Relaxed structures: Pnnm Bi2O2S(011) on Fd-3m Ge(100)

1 cell of Bi2O2S(011) on 3 of Ge(100), with [100] along [011]; the film is strained by +3.4% and −4.2% in the plane and +0.9% along its normal. The learned potential PET-MAD placed the film on the substrate, for up to three pairs of terminations. DFT then relaxed up to 6 Å on each side of the interface, with the rest of the substrate held and the rest of the film rigid, and the same atoms of each slab alone.

The interface (28 Bi, 48 Ge, 6 H, 28 O and 14 S atoms), relaxed in r2SCAN+rVV10:
124
Lattice="4.0008 0 0 0 12.0024 0 0 0 61.44" pbc="T T F"
H 1.194 2.016 6.626
H 2.812 2.007 6.631
H 1.194 6.016 6.626
H 2.812 6.008 6.631
H 1.194 10.017 6.626
H 2.812 10.009 6.631
Ge 0.005 2.009 7.57
Ge 0.005 6.01 7.57
Ge 0.005 10.011 7.57
Ge 0.003 0.008 8.947
Ge 0.003 4.009 8.947
Ge 0.003 8.01 8.947
Ge 2.004 0.005 10.356
Ge 2.004 4.005 10.356
Ge 2.004 8.006 10.356
Ge 2.001 2.004 11.777
Ge 2.001 6.005 11.777
Ge 2.001 10.006 11.777
Ge 0 2 13.194
Ge 0 6.001 13.194
Ge 0 10.002 13.194
Ge 0 0 14.609
Ge 0 4.001 14.609
Ge 0 8.002 14.609
Ge 2 0 16.023
Ge 2 4.001 16.023
Ge 2 8.002 16.023
Ge 2 2 17.438
Ge 2 6.001 17.438
Ge 2 10.002 17.438
Ge 0 2 18.852
Ge 0 6.001 18.852
Ge 0 10.002 18.852
Ge 0 0 20.267
Ge 0 4.001 20.267
Ge 0 8.002 20.267
Ge 2 0 21.681
Ge 2 4.001 21.681
Ge 2 8.002 21.681
Ge 2 2 23.096
Ge 2 6.001 23.096
Ge 2 10.002 23.096
Ge 0.003 1.966 24.52
Ge 0.001 5.988 24.511
Ge 3.993 10.058 24.524
Ge 0.015 3.979 25.932
Ge 3.932 8.015 25.898
Ge 3.955 0.018 26.013
Ge 2.004 3.971 27.402
Ge 1.894 8.057 27.369
Ge 1.941 0.035 27.481
Ge 2.979 6.069 28.24
Ge 2.725 9.955 28.732
Ge 2.822 2.06 28.82
Bi 0.206 11.824 30.303
Bi 1.007 5.794 30.388
O 1.869 10.318 30.442
O 3.462 4.429 30.701
S 1.936 1.669 31.119
S 3.806 7.633 31.733
O 3.967 10.91 32.384
O 1.451 4.848 32.531
Bi 1.999 9.73 32.6
Bi 3.39 3.76 32.717
Bi 1.333 6.581 34.043
Bi 0.016 0.555 34.095
O 3.462 5.388 34.34
O 1.946 11.391 34.292
S 1.756 2.512 35.273
S 3.709 8.639 35.282
O 1.413 5.824 36.164
O 3.957 11.826 36.163
Bi 3.272 4.679 36.511
Bi 2.095 10.679 36.51
Bi 0.098 1.595 37.657
Bi 1.268 7.596 37.653
O 1.954 0.439 38.003
O 3.416 6.442 38.002
S 1.689 3.686 38.925
S 3.691 9.696 38.928
O 3.957 0.949 39.846
O 1.413 6.95 39.846
Bi 3.272 5.805 40.194
Bi 2.095 11.805 40.192
Bi 0.098 2.721 41.34
Bi 1.268 8.722 41.335
O 1.954 1.565 41.685
O 3.416 7.568 41.684
S 1.689 4.812 42.607
S 3.691 10.822 42.61
O 3.957 2.075 43.528
O 1.413 8.076 43.528
Bi 2.095 0.928 43.875
Bi 3.272 6.931 43.876
Bi 0.098 3.847 45.022
Bi 1.268 9.848 45.017
O 1.954 2.691 45.367
O 3.416 8.694 45.366
S 1.689 5.938 46.289
S 3.691 11.948 46.292
O 3.957 3.201 47.21
O 1.413 9.201 47.21
Bi 2.095 2.054 47.557
Bi 3.272 8.057 47.558
Bi 0.098 4.973 48.704
Bi 1.268 10.974 48.7
O 1.954 3.817 49.05
O 3.416 9.82 49.048
S 3.692 1.075 49.921
S 1.692 7.07 49.917
O 3.908 4.292 50.909
O 1.461 10.291 50.91
Bi 2.115 3.019 51.139
Bi 3.252 9.022 51.139
Bi 3.951 5.899 52.613
Bi 1.415 11.899 52.61
O 1.912 4.745 52.81
O 3.456 10.746 52.81
S 3.542 2.014 53.594
S 1.831 8.014 53.593
O 3.901 5.073 54.614
O 1.464 11.07 54.612
Bi 2.129 3.868 54.754
Bi 3.238 9.873 54.754

The strained slab of Pnnm Bi2O2S(011) alone (28 Bi, 28 O and 14 S atoms), relaxed in r2SCAN+rVV10:
70
Lattice="4.0008 0 0 0 12.0024 0 0 0 38.4" pbc="T T F"
Bi 1.221 5.754 7.052
Bi 0.083 11.76 7.052
O 3.443 4.559 7.195
O 1.861 10.56 7.191
S 1.521 1.6 8.195
S 3.794 7.604 8.196
O 1.432 4.882 8.993
O 3.874 10.884 8.991
Bi 3.389 3.745 9.196
Bi 1.915 9.747 9.191
Bi 0.082 0.617 10.672
Bi 1.223 6.618 10.67
O 3.438 5.343 10.892
O 1.867 11.342 10.894
S 1.652 2.562 11.88
S 3.657 8.562 11.884
O 1.38 5.821 12.758
O 3.924 11.823 12.758
Bi 3.239 4.676 13.106
Bi 2.062 10.676 13.105
Bi 1.236 7.593 14.248
Bi 0.066 1.593 14.252
O 1.922 0.436 14.598
O 3.383 6.439 14.596
S 1.657 3.683 15.519
S 3.659 9.693 15.522
O 3.924 0.946 16.44
O 1.38 6.947 16.441
Bi 3.239 5.802 16.788
Bi 2.062 11.802 16.787
Bi 0.066 2.718 17.934
Bi 1.236 8.719 17.93
O 1.922 1.562 18.28
O 3.383 7.565 18.278
S 1.657 4.809 19.201
S 3.659 10.819 19.204
O 3.924 2.072 20.122
O 1.38 8.073 20.123
Bi 2.062 0.925 20.469
Bi 3.239 6.928 20.47
Bi 0.066 3.844 21.616
Bi 1.236 9.845 21.612
O 1.922 2.688 21.962
O 3.383 8.691 21.961
S 1.657 5.935 22.883
S 3.659 11.945 22.887
O 3.924 3.198 23.805
O 1.38 9.198 23.805
Bi 2.062 2.051 24.151
Bi 3.239 8.054 24.152
Bi 0.066 4.97 25.299
Bi 1.236 10.971 25.294
O 1.922 3.814 25.644
O 3.383 9.817 25.643
S 3.659 1.071 26.515
S 1.659 7.067 26.511
O 3.875 4.289 27.503
O 1.428 10.288 27.505
Bi 2.082 3.016 27.734
Bi 3.219 9.019 27.733
Bi 3.918 5.896 29.207
Bi 1.382 11.896 29.205
O 1.879 4.741 29.405
O 3.423 10.743 29.405
S 3.51 2.011 30.189
S 1.798 8.011 30.188
O 3.868 5.07 31.208
O 1.432 11.067 31.206
Bi 2.097 3.865 31.348
Bi 3.205 9.87 31.349
